Relaxed structures: Cs4TiSe4

In Cs4TiSe4, every Cs atom was replaced by K or Rb. Each began in the structure of Cs4TiSe4, and the atoms and the lattice relaxed within its symmetry.

Rb4TiSe4 (P-43m), held on the lattice of Cs4TiSe4, relaxed in PBEsol (VASP):
{"group": "P-43m", "cell": {"a": 7.081}, "sites": [["Rb", "4e", 0.2187, 0.2187, 0.7813], ["Se", "4e", 0.3035, 0.3035, 0.3035], ["Ti", "1b", 0.5, 0.5, 0.5]]}
